Relaxed structures from a DFT study of interstitial N in a stack of monoclinic HfO2(010) between Mo(110) electrodes with 5.6 more O per nm²

They can include metastable forms and reference structures, such as a clean host or a free molecule. Learned potentials proposed many of the starting structures, and made any amorphous part.

A periodic cell (Hf56Mo75NO124), relaxed in r2SCAN:
256
Lattice="10.59 0 0 -1.6816 10.0883 0 -0.1836 -0.7258 30.254" pbc="T T T"
Mo 5.004 2.456 0.039
Mo 8.157 8.32 0.035
Mo 7.592 0.466 0.091
Mo 7.66 3.061 0.076
Mo -0.186 3.801 0.105
Mo -0.035 6.429 0.063
Mo 0.242 9.083 0.093
Mo 0.8 0.007 2.13
Mo 6.207 1.359 2.137
Mo 1.058 2.681 2.148
Mo 3.79 3.41 2.125
Mo 4.032 6.09 2.114
Mo 4.263 8.758 2.104
Mo 7.017 9.469 2.133
Mo 3.521 0.692 2.16
Mo 8.992 2.059 2.229
Mo 6.481 4.076 2.233
Mo 9.165 4.739 2.229
Mo 1.335 5.41 2.196
Mo 6.7 6.752 2.183
Mo -1.148 7.386 2.203
Mo 1.567 8.071 2.182
Mo 7.455 0.361 4.375
Mo 10.158 1.039 4.383
Mo 2.305 1.7 4.353
Mo 5.005 2.377 4.366
Mo 7.703 3.058 4.378
Mo -0.141 3.728 4.412
Mo 2.564 4.398 4.362
Mo 5.246 5.07 4.392
Mo 7.964 5.738 4.419
Mo 0.104 6.396 4.378
Mo 2.828 7.093 4.383
Mo 5.521 7.76 4.366
Mo 8.217 8.437 4.391
Mo 0.352 9.087 4.372
Mo 3.076 9.769 4.356
Mo 0.827 0.038 6.54
Mo 6.24 1.361 6.533
Mo 3.541 0.7 6.565
Mo 8.958 1.996 6.582
Mo 1.109 2.74 6.59
Mo 3.785 3.382 6.631
Mo 6.477 4.05 6.575
Mo 9.228 4.698 6.584
Mo 4.031 6.066 6.633
Mo 6.716 6.741 6.607
Mo -1.144 7.396 6.61
Mo 1.619 8.091 6.563
Mo 4.293 8.787 6.613
Mo 6.985 9.395 6.626
Mo 1.333 5.411 6.653
Mo 0.298 9.058 8.524
Mo 10.256 1.086 8.646
N -1.11 7.424 8.633
Mo 5.018 2.295 8.692
Mo 7.727 3.03 8.678
Mo -0.152 3.638 8.747
Mo 7.951 5.762 8.656
Mo 3.178 9.805 8.735
Mo 7.376 0.484 8.848
Mo 2.325 1.593 8.806
Mo 2.773 7.181 8.822
Mo 5.428 7.698 8.825
Mo 2.617 4.258 8.885
Mo 5.323 5.081 8.9
Mo 0.327 6.177 8.921
Mo 7.969 8.511 9.126
O 9.136 0.159 10.02
O 3.633 5.544 10.144
O 0.881 4.753 10.247
O 3.887 8.208 10.332
O 2.202 0.154 10.547
O -0.181 2.353 10.544
O 2.468 2.809 10.534
O 6.61 5.345 10.589
O 1.287 7.321 10.582
O 6.554 7.933 10.572
O 5.06 2.851 10.656
O 7.828 3.016 10.696
O 9.064 8.245 10.939
O 6.903 0.506 10.967
Hf 3.716 1.474 11.505
Hf 8.793 1.479 11.598
Hf 7.912 6.649 11.649
Hf 2.765 6.508 11.735
Hf 0.967 3.462 11.929
Hf 0.185 8.722 11.924
Hf 6.367 3.703 11.968
Hf 5.348 8.889 11.98
O 2.603 4.731 12.608
O 2.024 9.767 12.552
O 8.774 -0.254 12.728
O 8.015 4.876 12.721
O 4.041 7.442 12.986
O 2.263 2.23 13.054
O -0.434 2.297 13.068
O 4.893 2.333 13.099
O 6.663 7.394 13.115
O 7.527 2.368 13.174
O -1.252 7.307 13.159
O 1.411 7.384 13.17
O 0.973 -0.275 13.43
O 0.091 4.757 13.369
O 5.307 4.855 13.353
O 6.237 -0.26 13.611
Hf 3.651 3.719 14.095
Hf 8.967 3.755 14.13
Hf 8.128 8.774 14.127
Hf 2.805 8.818 14.182
Hf 0.963 1.428 14.588
Hf 6.242 1.499 14.619
Hf 0.105 6.479 14.567
Hf 5.412 6.497 14.582
O 3.659 5.464 15.195
O 4.465 0.448 15.252
O 9.832 0.396 15.255
O 9.013 5.419 15.303
O 2.382 2.841 15.58
O 7.688 2.861 15.649
O 6.853 7.895 15.616
O -0.252 2.841 15.695
O 5.014 2.894 15.711
O -1.094 7.888 15.724
O 1.549 7.899 15.651
O 4.197 7.884 15.686
O 6.333 5.447 16.043
O 1.858 0.409 16.098
O 7.149 0.432 16.12
O 1.048 5.437 16.065
Hf 8.913 1.462 16.733
Hf 2.771 6.494 16.724
Hf 8.077 6.512 16.735
Hf 3.595 1.48 16.753
Hf 1.028 3.713 17.152
Hf 6.333 3.716 17.171
Hf 0.195 8.744 17.17
Hf 5.493 8.761 17.159
O 3.623 -0.276 17.835
O 8.921 -0.288 17.825
O 2.793 4.747 17.806
O 8.058 4.774 17.843
O -0.393 2.317 18.212
O 4.907 2.318 18.216
O -1.23 7.36 18.223
O 4.062 7.365 18.203
O 2.248 2.329 18.283
O 7.552 2.326 18.291
O 1.42 7.358 18.29
O 6.709 7.365 18.279
O 0.982 -0.293 18.68
O 6.279 -0.301 18.682
O 0.136 4.756 18.659
O 5.423 4.765 18.663
Hf 3.688 3.719 19.319
Hf 8.98 3.715 19.313
Hf 2.844 8.752 19.313
Hf 8.14 8.755 19.317
Hf 5.426 6.502 19.749
Hf 0.975 1.443 19.754
Hf 6.279 1.444 19.755
Hf 0.139 6.487 19.76
O 4.537 0.393 20.426
O 9.829 0.4 20.417
O 8.987 5.449 20.412
O 3.682 5.452 20.409
O 2.415 2.828 20.799
O 7.706 2.838 20.788
O 1.568 7.886 20.798
O 6.858 7.891 20.79
O -0.239 2.84 20.87
O 5.055 2.838 20.867
O -1.081 7.882 20.882
O 4.21 7.876 20.895
O 6.337 5.451 21.24
O 1.889 0.4 21.264
O 7.189 0.398 21.256
O 1.053 5.436 21.253
Hf 3.634 1.436 21.906
Hf 8.93 1.454 21.905
Hf 2.787 6.496 21.921
Hf 8.078 6.502 21.9
Hf 1.062 3.679 22.332
Hf 6.346 3.707 22.318
Hf 0.218 8.739 22.339
Hf 5.497 8.745 22.346
O 3.631 -0.286 23.044
O 8.928 -0.281 23.024
O 2.801 4.745 22.999
O 8.088 4.757 22.971
O -0.356 2.285 23.381
O 4.92 2.299 23.372
O 7.569 2.313 23.422
O -1.218 7.362 23.391
O 1.427 7.351 23.434
O 4.064 7.359 23.432
O 6.715 7.354 23.439
O 2.281 2.303 23.483
O 6.255 -0.29 23.823
O 0.158 4.74 23.81
O 5.44 4.74 23.829
O 1.022 -0.299 23.86
Hf 8.999 3.708 24.449
Hf 3.697 3.69 24.478
Hf 2.869 8.777 24.526
Hf 8.18 8.765 24.469
Hf 6.272 1.459 24.905
Hf 0.165 6.448 24.903
Hf 5.455 6.46 24.934
Hf 1.031 1.411 24.985
O 3.73 5.371 25.631
O 9.008 5.436 25.564
O 9.959 0.325 25.693
O 4.615 0.369 25.734
O 7.686 2.879 25.888
O 1.606 7.809 25.918
O 6.939 7.871 25.91
O -0.265 2.825 25.981
O 5.082 2.835 26.007
O 2.383 2.883 26
O -1.018 7.86 26.089
O 4.258 7.782 26.183
O 7.303 0.343 26.256
O 1.03 5.418 26.437
O 6.402 5.481 26.418
O 2.094 0.368 26.468
Hf 8.889 1.521 27.03
Hf 3.697 1.668 27.149
Hf 2.791 6.371 27.119
Hf 8.167 6.501 27.118
Hf 0.31 8.66 27.412
Hf 5.696 8.764 27.362
Hf 6.431 3.74 27.505
Hf 0.893 3.611 27.57
O 8.1 4.822 28.212
O 7.402 2.178 28.315
O 8.721 -0.098 28.38
O -0.43 2.217 28.475
O 2.187 2.334 28.516
O 4.745 3.042 28.5
O 2.164 4.932 28.525
O 6.817 7.38 28.483
O 1.968 7.795 28.452
O -0.877 7.198 28.657
O 3.969 0.46 28.821
O 4.236 6.054 28.813
O 1.127 -0.287 28.925
O 4.519 8.769 29.025
Mo 9.946 0.363 30.062
Mo 2.145 0.993 30.201
Mo 2.212 3.649 30.224
Mo 5.037 4.442 30.159
Mo 2.526 6.32 30.157
Mo 5.424 7.044 30.159
Mo 2.698 8.984 30.175
Mo 7.709 4.883 30.251
